Relaxed structures: Fm-3m LuN(100) on Fd-3m C(100)

5 cells of LuN(100) on 8 of C(100), with [031] along [001]; the film is strained by −4.5% and −4.5% in the plane and +1.4% along its normal. The learned potential PET-MAD placed the film on the substrate, for up to three pairs of terminations. DFT then relaxed up to 6 Å on each side of the interface, with the rest of the substrate held and the rest of the film rigid, and the same atoms of each slab alone.

The interface (128 C, 16 H, 50 Lu and 50 N atoms), relaxed in r2SCAN+rVV10:
244
Lattice="5.0329 5.0329 0 -5.0329 5.0329 0 0 0 51.2" pbc="T T F"
H -0.246 1.26 6.516
H -2.762 3.776 6.516
H -0.246 3.776 6.516
H 2.271 3.776 6.516
H -2.762 6.293 6.516
H -0.246 6.293 6.516
H 2.271 6.293 6.516
H -0.246 8.809 6.516
H 1.155 1.256 7.281
H -1.362 3.772 7.281
H 1.155 3.772 7.281
H 3.671 3.772 7.281
H -1.362 6.288 7.281
H 1.155 6.288 7.281
H 3.671 6.288 7.281
H 1.154 8.805 7.281
C 0.149 1.259 7.533
C -2.368 3.776 7.533
C 0.149 3.776 7.533
C 2.665 3.776 7.533
C -2.368 6.292 7.533
C 0.148 6.292 7.533
C 2.665 6.292 7.533
C 0.148 8.808 7.533
C -0.005 2.517 8.368
C 2.511 2.517 8.368
C -2.522 5.034 8.368
C -0.005 5.034 8.368
C 2.511 5.034 8.368
C 5.028 5.034 8.368
C -0.005 7.55 8.368
C 2.511 7.55 8.368
C -1.26 2.517 9.267
C 1.257 2.517 9.267
C -3.776 5.033 9.267
C -1.26 5.033 9.267
C 1.256 5.033 9.267
C 3.773 5.033 9.267
C -1.26 7.55 9.267
C 1.256 7.55 9.267
C -1.258 1.258 10.151
C 1.259 1.258 10.151
C -3.774 3.775 10.151
C -1.258 3.775 10.151
C 1.259 3.775 10.151
C 3.775 3.774 10.151
C -1.258 6.291 10.151
C 1.259 6.291 10.151
C 0 1.258 11.039
C -2.517 3.774 11.039
C 0 3.774 11.039
C 2.516 3.774 11.039
C -2.517 6.291 11.039
C 0 6.291 11.039
C 2.516 6.291 11.039
C 0 8.807 11.039
C 0 0 11.924
C -2.517 2.517 11.924
C 0 2.517 11.924
C 2.517 2.517 11.924
C -2.517 5.033 11.924
C 0 5.033 11.924
C 2.517 5.033 11.924
C 0 7.549 11.924
C -1.258 2.517 12.814
C 1.258 2.517 12.814
C -3.775 5.033 12.814
C -1.258 5.033 12.814
C 1.258 5.033 12.814
C 3.775 5.033 12.814
C -1.258 7.549 12.814
C 1.258 7.549 12.814
C -1.258 1.258 13.704
C 1.258 1.258 13.704
C -3.775 3.775 13.704
C -1.258 3.775 13.704
C 1.258 3.775 13.704
C 3.775 3.775 13.704
C -1.258 6.291 13.704
C 1.258 6.291 13.704
C 0 1.258 14.594
C -2.517 3.775 14.594
C 0 3.775 14.594
C 2.517 3.775 14.594
C -2.517 6.291 14.594
C 0 6.291 14.594
C 2.517 6.291 14.594
C 0 8.808 14.594
C 0 0 15.483
C -2.517 2.517 15.483
C 0 2.517 15.483
C 2.517 2.517 15.483
C -2.517 5.033 15.483
C 0 5.033 15.483
C 2.517 5.033 15.483
C 0 7.549 15.483
C -1.258 2.517 16.373
C 1.258 2.517 16.373
C -3.775 5.033 16.373
C -1.258 5.033 16.373
C 1.258 5.033 16.373
C 3.775 5.033 16.373
C -1.258 7.549 16.373
C 1.258 7.549 16.373
C -3.762 3.774 17.26
C -1.27 3.777 17.264
C 1.27 3.776 17.263
C 3.76 3.775 17.26
C -3.762 6.292 17.259
C -1.27 6.289 17.264
C 1.27 6.289 17.263
C 3.759 6.292 17.259
C -0.003 1.261 18.081
C 0 3.778 18.098
C 0.001 6.288 18.096
C 0 8.806 18.083
C -2.515 3.774 18.226
C 2.514 3.776 18.225
C -2.515 6.288 18.223
C 2.514 6.292 18.226
C -0.001 0.002 18.911
C 0.002 2.516 18.923
C 0 5.034 18.944
C -0.003 7.549 18.923
C -2.515 2.516 19.172
C -2.517 5.03 19.172
C 2.518 5.036 19.172
C -2.517 7.548 19.16
C -1.167 2.517 19.98
C 1.166 2.516 19.956
C -3.871 5.031 19.955
C -1.171 5.04 19.995
C 1.172 5.027 19.997
C 3.87 5.034 19.958
C 1.168 7.55 19.978
C -1.167 7.551 19.956
C -0.701 1.257 20.656
C 0.713 1.25 20.666
C -0.709 3.766 20.695
C 0.739 3.761 20.703
C -0.741 6.306 20.706
C 0.707 6.302 20.693
C -0.709 8.815 20.664
C 0.704 8.809 20.659
Lu 1.002 3.017 23.19
Lu -5.012 5.014 23.153
Lu -0.96 7.008 23.193
Lu -1.981 4.011 23.288
N 3.042 3.998 23.347
Lu 2.021 6.017 23.293
N -1.01 1.995 23.411
N -3.001 6.029 23.352
N 1.049 8.033 23.41
N 0.022 5.015 23.486
Lu -0.976 1.988 25.669
N 1.033 2.997 25.709
N -1.998 4.007 25.678
Lu 3.046 3.997 25.651
N -5.013 5.013 25.692
Lu 0.02 5.013 25.69
Lu -3.005 6.029 25.651
N 2.039 6.019 25.677
N -0.992 7.029 25.712
Lu 1.016 8.039 25.669
N -0.986 1.993 28.081
Lu 1.027 2.999 28.081
Lu -1.993 4.006 28.081
N 3.04 4.006 28.081
Lu -5.012 5.013 28.081
N 0.02 5.013 28.081
N -2.999 6.019 28.081
Lu 2.034 6.019 28.081
Lu -0.986 7.026 28.081
N 1.027 8.032 28.081
Lu -0.986 1.993 30.473
N 1.027 2.999 30.473
N -1.993 4.006 30.473
Lu 3.04 4.006 30.473
N -5.012 5.013 30.473
Lu 0.02 5.013 30.473
Lu -2.999 6.019 30.473
N 2.034 6.019 30.473
N -0.986 7.026 30.473
Lu 1.027 8.032 30.473
N -0.986 1.993 32.865
Lu 1.027 2.999 32.865
Lu -1.993 4.006 32.865
N 3.04 4.006 32.865
Lu -5.012 5.013 32.865
N 0.02 5.013 32.865
N -2.999 6.019 32.865
Lu 2.034 6.019 32.865
Lu -0.986 7.026 32.865
N 1.027 8.032 32.865
Lu -0.986 1.993 35.257
N 1.027 2.999 35.257
N -1.993 4.006 35.257
Lu 3.04 4.006 35.257
N -5.012 5.013 35.257
Lu 0.02 5.013 35.257
Lu -2.999 6.019 35.257
N 2.034 6.019 35.257
N -0.986 7.026 35.257
Lu 1.027 8.032 35.257
N -0.986 1.993 37.649
Lu 1.027 2.999 37.649
Lu -1.993 4.006 37.649
N 3.04 4.006 37.649
Lu -5.012 5.013 37.649
N 0.02 5.013 37.649
N -2.999 6.019 37.649
Lu 2.034 6.019 37.649
Lu -0.986 7.026 37.649
N 1.027 8.032 37.649
Lu -0.986 1.993 40.041
N 1.027 2.999 40.041
N -1.993 4.006 40.041
Lu 3.04 4.006 40.041
N -5.012 5.013 40.041
Lu 0.02 5.013 40.041
Lu -2.999 6.019 40.041
N 2.034 6.019 40.041
N -0.986 7.026 40.041
Lu 1.027 8.032 40.041
N -0.985 1.995 42.429
Lu 1.028 2.999 42.418
Lu -1.992 4.006 42.418
N 3.042 4.008 42.429
Lu -5.012 5.012 42.418
N 0.022 5.015 42.429
N -2.998 6.022 42.429
Lu 2.034 6.019 42.418
Lu -0.986 7.025 42.418
N 1.028 8.035 42.429
N 1.03 3.002 44.75
N -1.989 4.009 44.75
N -5.009 5.016 44.75
N 2.037 6.022 44.75
N -0.983 7.029 44.75
Lu -0.984 1.994 44.772
Lu 3.042 4.007 44.772
Lu 0.022 5.014 44.772
Lu -2.998 6.02 44.772
Lu 1.029 8.033 44.772

The strained slab of Fm-3m LuN(100) alone (50 Lu and 50 N atoms), relaxed in r2SCAN+rVV10:
100
Lattice="5.0329 5.0329 0 -5.0329 5.0329 0 0 0 34.56" pbc="T T F"
Lu 1.018 2.975 6.542
Lu -2.002 3.982 6.542
Lu 2.024 5.995 6.542
Lu -0.996 7.002 6.542
Lu 0.011 10.021 6.542
N -0.995 1.969 6.586
N 3.031 3.982 6.586
N 0.011 4.989 6.586
N -3.009 5.995 6.586
N 1.018 8.008 6.586
Lu -0.996 1.968 8.9
N 1.017 2.975 8.893
N -2.002 3.982 8.893
Lu 3.031 3.982 8.9
Lu 0.011 4.988 8.9
Lu -3.009 5.995 8.9
N 2.024 5.995 8.893
N -0.996 7.002 8.893
Lu 1.017 8.008 8.9
N 0.011 10.021 8.893
N -0.996 1.969 11.3
Lu 1.017 2.975 11.3
Lu -2.003 3.982 11.3
N 3.03 3.982 11.3
N 0.011 4.988 11.3
N -3.009 5.995 11.3
Lu 2.024 5.995 11.3
Lu -0.996 7.001 11.3
N 1.017 8.008 11.3
Lu 0.011 10.021 11.3
Lu -0.996 1.969 13.692
N 1.017 2.975 13.692
N -2.003 3.982 13.692
Lu 3.03 3.982 13.692
Lu 0.011 4.988 13.692
Lu -3.009 5.995 13.692
N 2.024 5.995 13.692
N -0.996 7.001 13.692
Lu 1.017 8.008 13.692
N 0.011 10.021 13.692
N -0.996 1.969 16.084
Lu 1.017 2.975 16.084
Lu -2.003 3.982 16.084
N 3.03 3.982 16.084
N 0.011 4.988 16.084
N -3.009 5.995 16.084
Lu 2.024 5.995 16.084
Lu -0.996 7.001 16.084
N 1.017 8.008 16.084
Lu 0.011 10.021 16.084
Lu -0.996 1.969 18.476
N 1.017 2.975 18.476
N -2.003 3.982 18.476
Lu 3.03 3.982 18.476
Lu 0.011 4.988 18.476
Lu -3.009 5.995 18.476
N 2.024 5.995 18.476
N -0.996 7.001 18.476
Lu 1.017 8.008 18.476
N 0.011 10.021 18.476
N -0.996 1.969 20.868
Lu 1.017 2.975 20.868
Lu -2.003 3.982 20.868
N 3.03 3.982 20.868
N 0.011 4.988 20.868
N -3.009 5.995 20.868
Lu 2.024 5.995 20.868
Lu -0.996 7.001 20.868
N 1.017 8.008 20.868
Lu 0.011 10.021 20.868
Lu -0.996 1.969 23.26
N 1.017 2.975 23.26
N -2.003 3.982 23.26
Lu 3.03 3.982 23.26
Lu 0.011 4.988 23.26
Lu -3.009 5.995 23.26
N 2.024 5.995 23.26
N -0.996 7.001 23.26
Lu 1.017 8.008 23.26
N 0.011 10.021 23.26
N -0.995 1.971 25.648
Lu 1.018 2.975 25.636
Lu -2.002 3.981 25.636
N 3.032 3.984 25.648
N 0.012 4.991 25.648
N -3.008 5.997 25.648
Lu 2.024 5.994 25.636
Lu -0.995 7.001 25.636
N 1.019 8.01 25.648
Lu 0.011 10.021 25.636
Lu -0.994 1.97 27.991
N 1.02 2.978 27.968
N -1.999 3.985 27.968
Lu 3.032 3.983 27.991
Lu 0.012 4.989 27.991
Lu -3.007 5.996 27.991
N 2.027 5.998 27.968
N -0.993 7.004 27.968
Lu 1.019 8.009 27.991
N 0.014 10.024 27.968
